Relaxed structures from a DFT study of GaMe3 adsorbed on bare TiN(100)

They can include metastable forms and reference structures, such as a clean host or a free molecule. Learned potentials proposed many of the starting structures, and made any amorphous part.

A slab (C3GaH9N52Ti52), relaxed in r2SCAN+rVV10 with the first 52 atoms held:
117
Lattice="10.77 0 0 0 10.77 0 0 0 27" pbc="T T F"
N 0 0 5
Ti 2.071 0.414 5
N 4.142 0.828 5
Ti 6.213 1.243 5
N 8.285 1.657 5
Ti 10.356 2.071 5
N 1.657 2.485 5
Ti 3.728 2.9 5
N 5.799 3.314 5
Ti 7.87 3.728 5
N 9.941 4.142 5
Ti 1.243 4.557 5
N 3.314 4.971 5
Ti 5.385 5.385 5
N 7.456 5.799 5
Ti 9.527 6.213 5
N 0.828 6.628 5
Ti 2.9 7.042 5
N 4.971 7.456 5
Ti 7.042 7.87 5
N 9.113 8.285 5
Ti 0.414 8.699 5
N 2.485 9.113 5
Ti 4.557 9.527 5
N 6.628 9.941 5
Ti 8.699 10.356 5
Ti 0 0 7.112
N 2.071 0.414 7.112
Ti 4.142 0.828 7.112
N 6.213 1.243 7.112
Ti 8.285 1.657 7.112
N 10.356 2.071 7.112
Ti 1.657 2.485 7.112
N 3.728 2.9 7.112
Ti 5.799 3.314 7.112
N 7.87 3.728 7.112
Ti 9.941 4.142 7.112
N 1.243 4.557 7.112
Ti 3.314 4.971 7.112
N 5.385 5.385 7.112
Ti 7.456 5.799 7.112
N 9.527 6.213 7.112
Ti 0.828 6.628 7.112
N 2.9 7.042 7.112
Ti 4.971 7.456 7.112
N 7.042 7.87 7.112
Ti 9.113 8.285 7.112
N 0.414 8.699 7.112
Ti 2.485 9.113 7.112
N 4.557 9.527 7.112
Ti 6.628 9.941 7.112
N 8.699 10.356 7.112
Ti 2.056 0.412 9.223
N 4.14 0.828 9.235
Ti 6.221 1.242 9.216
N 8.288 1.654 9.24
Ti 10.355 2.054 9.229
N 1.655 2.485 9.235
Ti 3.728 2.904 9.215
N 5.799 3.314 9.234
Ti 7.87 3.723 9.222
N 9.941 4.142 9.238
Ti 1.245 4.555 9.215
N 3.313 4.972 9.235
Ti 5.381 5.386 9.215
N 7.456 5.798 9.236
Ti 9.526 6.229 9.224
N 0.826 6.631 9.237
Ti 2.897 7.038 9.214
N 4.973 7.457 9.236
Ti 7.054 7.877 9.229
N 9.112 8.286 9.245
Ti 0.397 8.71 9.242
N 2.483 9.112 9.238
Ti 4.562 9.527 9.22
N 6.632 9.943 9.239
N 0 10.768 9.245
Ti 8.713 10.347 9.261
Ti 4.133 0.833 11.221
Ti 8.269 1.706 11.235
Ti 1.657 2.499 11.224
Ti 5.79 3.312 11.224
Ti 9.945 4.149 11.224
Ti 3.314 4.973 11.227
Ti 7.448 5.782 11.226
Ti 0.839 6.627 11.225
Ti 4.974 7.451 11.225
Ti 2.501 9.104 11.225
Ti 6.576 9.944 11.23
Ti 0.054 0.012 11.29
Ti 9.112 8.229 11.287
N 2.087 0.421 11.364
N 6.204 1.249 11.352
N 10.357 2.085 11.364
N 3.727 2.905 11.377
N 7.864 3.729 11.388
N 1.247 4.557 11.378
N 5.38 5.384 11.377
N 9.53 6.199 11.369
N 2.902 7.037 11.377
N 7.029 7.863 11.362
N 0.429 8.689 11.374
N 4.555 9.527 11.388
N 8.691 10.359 11.436
H 0.909 0.085 13.43
H 9.325 7.449 13.442
Ga 8.944 10.216 13.486
C 10.738 0.233 13.973
H 7.506 1.579 14.02
C 8.844 8.268 13.994
H 6.473 0.154 14.06
H 10.637 1.303 14.164
H 7.81 7.971 14.177
C 7.477 0.519 14.295
H 0.142 10.498 14.93
H 9.376 8.276 14.951
H 7.604 0.464 15.381

A slab (C3GaH9N52Ti52), relaxed in r2SCAN+rVV10 with the first 52 atoms held:
117
Lattice="10.77 0 0 0 10.77 0 0 0 27" pbc="T T F"
N 0 0 5
Ti 2.071 0.414 5
N 4.142 0.828 5
Ti 6.213 1.243 5
N 8.285 1.657 5
Ti 10.356 2.071 5
N 1.657 2.485 5
Ti 3.728 2.9 5
N 5.799 3.314 5
Ti 7.87 3.728 5
N 9.941 4.142 5
Ti 1.243 4.557 5
N 3.314 4.971 5
Ti 5.385 5.385 5
N 7.456 5.799 5
Ti 9.527 6.213 5
N 0.828 6.628 5
Ti 2.9 7.042 5
N 4.971 7.456 5
Ti 7.042 7.87 5
N 9.113 8.285 5
Ti 0.414 8.699 5
N 2.485 9.113 5
Ti 4.557 9.527 5
N 6.628 9.941 5
Ti 8.699 10.356 5
Ti 0 0 7.112
N 2.071 0.414 7.112
Ti 4.142 0.828 7.112
N 6.213 1.243 7.112
Ti 8.285 1.657 7.112
N 10.356 2.071 7.112
Ti 1.657 2.485 7.112
N 3.728 2.9 7.112
Ti 5.799 3.314 7.112
N 7.87 3.728 7.112
Ti 9.941 4.142 7.112
N 1.243 4.557 7.112
Ti 3.314 4.971 7.112
N 5.385 5.385 7.112
Ti 7.456 5.799 7.112
N 9.527 6.213 7.112
Ti 0.828 6.628 7.112
N 2.9 7.042 7.112
Ti 4.971 7.456 7.112
N 7.042 7.87 7.112
Ti 9.113 8.285 7.112
N 0.414 8.699 7.112
Ti 2.485 9.113 7.112
N 4.557 9.527 7.112
Ti 6.628 9.941 7.112
N 8.699 10.356 7.112
Ti 2.068 0.416 9.219
N 4.144 0.829 9.236
Ti 6.226 1.231 9.236
N 8.286 1.654 9.243
Ti 10.349 2.067 9.22
N 1.656 2.486 9.234
Ti 3.731 2.904 9.214
N 5.802 3.311 9.239
Ti 7.872 3.718 9.226
N 9.941 4.145 9.236
Ti 1.246 4.557 9.215
N 3.315 4.971 9.234
Ti 5.383 5.386 9.214
N 7.456 5.801 9.24
Ti 9.526 6.225 9.227
N 0.827 6.629 9.235
Ti 2.898 7.038 9.214
N 4.973 7.456 9.235
Ti 7.05 7.888 9.239
N 9.11 8.287 9.245
Ti 0.399 8.698 9.222
N 2.486 9.113 9.235
Ti 4.572 9.529 9.22
N 6.627 9.943 9.243
N 10.766 10.768 9.236
Ti 8.684 10.351 9.261
Ti 0.052 0.008 11.222
Ti 4.126 0.837 11.225
Ti 1.655 2.493 11.223
Ti 5.794 3.312 11.228
Ti 9.948 4.157 11.226
Ti 3.315 4.969 11.226
Ti 7.451 5.788 11.229
Ti 0.84 6.629 11.226
Ti 4.968 7.44 11.221
Ti 2.493 9.109 11.22
Ti 8.293 1.71 11.258
Ti 9.129 8.239 11.27
Ti 6.565 9.933 11.292
N 2.072 0.418 11.386
N 6.203 1.254 11.367
N 10.368 2.078 11.353
N 3.728 2.904 11.377
N 7.871 3.734 11.388
N 1.249 4.557 11.377
N 5.381 5.383 11.377
N 9.534 6.208 11.384
N 2.9 7.037 11.377
N 7.035 7.856 11.373
N 0.426 8.699 11.357
N 4.537 9.522 11.355
N 8.703 10.361 11.431
H 5.732 9.44 13.416
Ga 8.433 10.284 13.482
H 9.334 7.733 13.604
H 8.461 2.176 13.68
C 6.473 10.046 13.944
H 6.021 0.248 14.15
H 10.027 1.515 14.147
C 9.484 8.7 14.108
H 10.559 8.88 14.145
C 8.955 1.319 14.161
H 6.607 9.521 14.896
H 9.128 8.526 15.129
H 8.612 1.348 15.2

A slab (C3GaH9N52Ti52), relaxed in r2SCAN+rVV10 with the first 52 atoms held:
117
Lattice="10.77 0 0 0 10.77 0 0 0 27" pbc="T T F"
N 0 0 5
Ti 2.071 0.414 5
N 4.142 0.828 5
Ti 6.213 1.243 5
N 8.285 1.657 5
Ti 10.356 2.071 5
N 1.657 2.485 5
Ti 3.728 2.9 5
N 5.799 3.314 5
Ti 7.87 3.728 5
N 9.941 4.142 5
Ti 1.243 4.557 5
N 3.314 4.971 5
Ti 5.385 5.385 5
N 7.456 5.799 5
Ti 9.527 6.213 5
N 0.828 6.628 5
Ti 2.9 7.042 5
N 4.971 7.456 5
Ti 7.042 7.87 5
N 9.113 8.285 5
Ti 0.414 8.699 5
N 2.485 9.113 5
Ti 4.557 9.527 5
N 6.628 9.941 5
Ti 8.699 10.356 5
Ti 0 0 7.112
N 2.071 0.414 7.112
Ti 4.142 0.828 7.112
N 6.213 1.243 7.112
Ti 8.285 1.657 7.112
N 10.356 2.071 7.112
Ti 1.657 2.485 7.112
N 3.728 2.9 7.112
Ti 5.799 3.314 7.112
N 7.87 3.728 7.112
Ti 9.941 4.142 7.112
N 1.243 4.557 7.112
Ti 3.314 4.971 7.112
N 5.385 5.385 7.112
Ti 7.456 5.799 7.112
N 9.527 6.213 7.112
Ti 0.828 6.628 7.112
N 2.9 7.042 7.112
Ti 4.971 7.456 7.112
N 7.042 7.87 7.112
Ti 9.113 8.285 7.112
N 0.414 8.699 7.112
Ti 2.485 9.113 7.112
N 4.557 9.527 7.112
Ti 6.628 9.941 7.112
N 8.699 10.356 7.112
N 0.001 -0.001 9.243
Ti 2.056 0.413 9.22
N 4.141 0.828 9.234
Ti 6.225 1.244 9.219
N 8.288 1.655 9.243
Ti 10.351 2.054 9.236
N 1.654 2.485 9.236
Ti 3.729 2.904 9.215
N 5.8 3.313 9.235
Ti 7.871 3.72 9.226
N 9.941 4.142 9.24
Ti 1.244 4.555 9.215
N 3.312 4.971 9.235
Ti 5.381 5.385 9.215
N 7.457 5.797 9.237
Ti 9.526 6.226 9.227
N 0.825 6.631 9.239
Ti 2.897 7.037 9.213
N 4.972 7.456 9.235
Ti 7.052 7.876 9.224
N 9.112 8.287 9.245
Ti 0.399 8.71 9.24
N 2.484 9.112 9.235
Ti 4.561 9.526 9.218
N 6.632 9.944 9.236
Ti 8.714 10.356 9.261
Ti 4.134 0.833 11.219
Ti 1.658 2.498 11.224
Ti 5.788 3.312 11.225
Ti 9.946 4.152 11.228
Ti 3.312 4.972 11.227
Ti 7.45 5.784 11.227
Ti 0.835 6.63 11.228
Ti 4.973 7.45 11.223
Ti 2.504 9.102 11.222
Ti 6.575 9.938 11.222
Ti 0.062 0.006 11.291
Ti 8.267 1.705 11.256
Ti 9.106 8.234 11.27
N 2.09 0.42 11.356
N 6.201 1.244 11.352
N 10.36 2.085 11.368
N 3.727 2.904 11.377
N 7.863 3.732 11.388
N 1.246 4.558 11.378
N 5.379 5.384 11.377
N 9.527 6.206 11.385
N 2.901 7.037 11.376
N 7.029 7.864 11.358
N 0.427 8.689 11.373
N 4.556 9.525 11.386
N 8.693 10.357 11.432
H 1.015 10.67 13.411
Ga 8.971 10.385 13.485
H 9.128 7.68 13.593
H 7.911 2.05 13.709
C 0.096 0.163 13.944
H 6.715 0.828 14.137
H 0.129 1.235 14.148
H 7.558 8.265 14.141
C 8.619 8.513 14.101
C 7.78 1.061 14.174
H 0.189 10.401 14.898
H 9.017 8.484 15.12
H 8.066 1.204 15.221

A slab (C3GaH9N52Ti52), relaxed in rev-vdW-DF2 with the first 52 atoms held:
117
Lattice="10.7851 0 0 0 10.7851 0 0 0 27.0378" pbc="T T F"
N 0 0 5.007
Ti 2.074 0.415 5.007
N 4.148 0.829 5.007
Ti 6.222 1.245 5.007
N 8.297 1.659 5.007
Ti 10.37 2.074 5.007
N 1.659 2.489 5.007
Ti 3.733 2.904 5.007
N 5.807 3.319 5.007
Ti 7.881 3.733 5.007
N 9.955 4.148 5.007
Ti 1.245 4.563 5.007
N 3.319 4.978 5.007
Ti 5.393 5.393 5.007
N 7.466 5.807 5.007
Ti 9.54 6.222 5.007
N 0.829 6.637 5.007
Ti 2.904 7.052 5.007
N 4.978 7.466 5.007
Ti 7.052 7.881 5.007
N 9.126 8.297 5.007
Ti 0.415 8.711 5.007
N 2.489 9.126 5.007
Ti 4.563 9.54 5.007
N 6.637 9.955 5.007
Ti 8.711 10.37 5.007
Ti 0 0 7.122
N 2.074 0.415 7.122
Ti 4.148 0.829 7.122
N 6.222 1.245 7.122
Ti 8.297 1.659 7.122
N 10.37 2.074 7.122
Ti 1.659 2.489 7.122
N 3.733 2.904 7.122
Ti 5.807 3.319 7.122
N 7.881 3.733 7.122
Ti 9.955 4.148 7.122
N 1.245 4.563 7.122
Ti 3.319 4.978 7.122
N 5.393 5.393 7.122
Ti 7.466 5.807 7.122
N 9.54 6.222 7.122
Ti 0.829 6.637 7.122
N 2.904 7.052 7.122
Ti 4.978 7.466 7.122
N 7.052 7.881 7.122
Ti 9.126 8.297 7.122
N 0.415 8.711 7.122
Ti 2.489 9.126 7.122
N 4.563 9.54 7.122
Ti 6.637 9.955 7.122
N 8.711 10.37 7.122
Ti 2.063 0.41 9.236
N 4.146 0.829 9.249
Ti 6.224 1.248 9.223
Ti 10.372 2.06 9.235
N 1.659 2.49 9.25
Ti 3.737 2.903 9.225
N 5.808 3.318 9.248
Ti 7.88 3.734 9.225
Ti 1.244 4.568 9.232
N 3.318 4.978 9.248
Ti 5.392 5.389 9.225
N 7.468 5.808 9.249
Ti 9.542 6.239 9.241
Ti 2.896 7.052 9.226
N 4.98 7.467 9.248
Ti 7.066 7.883 9.231
N 2.485 9.124 9.249
Ti 4.559 9.541 9.228
N 6.639 9.957 9.25
N 8.298 1.656 9.252
N 9.955 4.148 9.252
N 0.826 6.639 9.253
N 9.125 8.298 9.255
Ti 0.4 8.716 9.27
Ti 8.726 10.359 9.25
N 0.001 10.784 9.257
Ti 4.146 0.835 11.239
Ti 8.287 1.659 11.241
Ti 1.666 2.504 11.241
Ti 5.807 3.317 11.242
Ti 9.951 4.142 11.241
Ti 3.328 4.979 11.239
Ti 7.465 5.794 11.239
Ti 4.985 7.462 11.235
Ti 2.536 9.126 11.239
Ti 6.621 9.965 11.238
Ti 0.003 0.048 11.292
Ti 0.845 6.593 11.253
Ti 9.074 8.287 11.302
N 2.086 0.421 11.377
N 6.22 1.249 11.391
N 10.369 2.085 11.39
N 3.738 2.904 11.391
N 7.878 3.733 11.393
N 1.25 4.562 11.402
N 5.393 5.388 11.391
N 9.538 6.21 11.383
N 2.913 7.048 11.369
N 7.035 7.875 11.374
N 4.564 9.541 11.4
N 8.697 10.379 11.39
N 0.423 8.707 11.45
H 8.138 8.275 13.428
H 10.63 0.77 13.516
Ga 0.14 8.794 13.542
H 1.428 6.513 13.942
C 9.067 8.098 13.997
C 0.342 10.736 14.071
H 1.397 0.229 14.198
H 9.124 7.022 14.216
H 2.545 7.877 14.169
C 1.505 7.55 14.316
H 8.902 8.64 14.944
H 10.638 10.756 15.06
H 1.311 7.506 15.401

A slab (C3GaH9N52Ti52), relaxed in vdW-DF2 with the first 52 atoms held:
117
Lattice="11.0371 0 0 0 11.0371 0 0 0 27.6696" pbc="T T F"
N 0 0 5.124
Ti 2.122 0.424 5.124
N 4.245 0.849 5.124
Ti 6.367 1.274 5.124
N 8.491 1.698 5.124
Ti 10.613 2.122 5.124
N 1.698 2.547 5.124
Ti 3.821 2.972 5.124
N 5.943 3.396 5.124
Ti 8.065 3.821 5.124
N 10.188 4.245 5.124
Ti 1.274 4.67 5.124
N 3.396 5.094 5.124
Ti 5.519 5.519 5.124
N 7.641 5.943 5.124
Ti 9.763 6.367 5.124
N 0.849 6.792 5.124
Ti 2.972 7.217 5.124
N 5.094 7.641 5.124
Ti 7.217 8.065 5.124
N 9.339 8.491 5.124
Ti 0.424 8.915 5.124
N 2.547 9.339 5.124
Ti 4.67 9.763 5.124
N 6.792 10.188 5.124
Ti 8.915 10.613 5.124
Ti 0 0 7.288
N 2.122 0.424 7.288
Ti 4.245 0.849 7.288
N 6.367 1.274 7.288
Ti 8.491 1.698 7.288
N 10.613 2.122 7.288
Ti 1.698 2.547 7.288
N 3.821 2.972 7.288
Ti 5.943 3.396 7.288
N 8.065 3.821 7.288
Ti 10.188 4.245 7.288
N 1.274 4.67 7.288
Ti 3.396 5.094 7.288
N 5.519 5.519 7.288
Ti 7.641 5.943 7.288
N 9.763 6.367 7.288
Ti 0.849 6.792 7.288
N 2.972 7.217 7.288
Ti 5.094 7.641 7.288
N 7.217 8.065 7.288
Ti 9.339 8.491 7.288
N 0.424 8.915 7.288
Ti 2.547 9.339 7.288
N 4.67 9.763 7.288
Ti 6.792 10.188 7.288
N 8.915 10.613 7.288
Ti 6.369 1.277 9.44
Ti 3.824 2.971 9.442
Ti 8.064 3.822 9.441
Ti 1.272 4.676 9.449
Ti 5.519 5.515 9.441
Ti 2.962 7.217 9.447
Ti 4.665 9.764 9.445
Ti 2.112 0.419 9.454
N 4.243 0.849 9.476
N 8.492 1.695 9.479
Ti 10.614 2.109 9.452
N 1.698 2.549 9.477
N 5.944 3.395 9.475
N 10.188 4.245 9.48
N 3.396 5.095 9.475
N 7.643 5.943 9.476
Ti 9.767 6.385 9.461
N 0.846 6.794 9.479
N 5.096 7.641 9.476
Ti 7.232 8.067 9.451
N 9.339 8.491 9.48
Ti 0.41 8.917 9.495
N 2.543 9.337 9.477
N 6.792 10.189 9.477
Ti 8.929 10.601 9.468
N 0.001 11.035 9.48
Ti 0.007 0.048 11.544
Ti 4.239 0.857 11.509
Ti 8.48 1.695 11.511
Ti 1.706 2.567 11.511
Ti 5.943 3.393 11.512
Ti 10.181 4.233 11.512
Ti 3.41 5.097 11.509
Ti 7.64 5.927 11.509
Ti 0.863 6.747 11.523
Ti 5.106 7.636 11.506
Ti 2.593 9.337 11.509
Ti 6.771 10.2 11.508
N 2.133 0.431 11.631
N 6.365 1.277 11.647
N 3.824 2.973 11.647
N 8.062 3.819 11.648
N 5.52 5.515 11.647
N 9.76 6.354 11.636
N 2.982 7.213 11.624
N 7.206 8.061 11.634
Ti 9.288 8.485 11.559
N 8.901 10.622 11.641
N 10.613 2.127 11.65
N 1.279 4.67 11.656
N 4.668 9.764 11.655
N 0.429 8.912 11.754
H 8.412 8.641 13.896
H 10.935 0.615 14.007
Ga 0.162 8.93 14.018
H 1.396 6.571 14.281
C 9.286 8.286 14.449
H 9.239 7.197 14.512
H 2.559 7.878 14.548
H 1.511 0.127 14.555
C 0.457 10.885 14.557
C 1.522 7.574 14.704
H 9.165 8.694 15.459
H 0.084 10.938 15.586
H 1.346 7.487 15.781
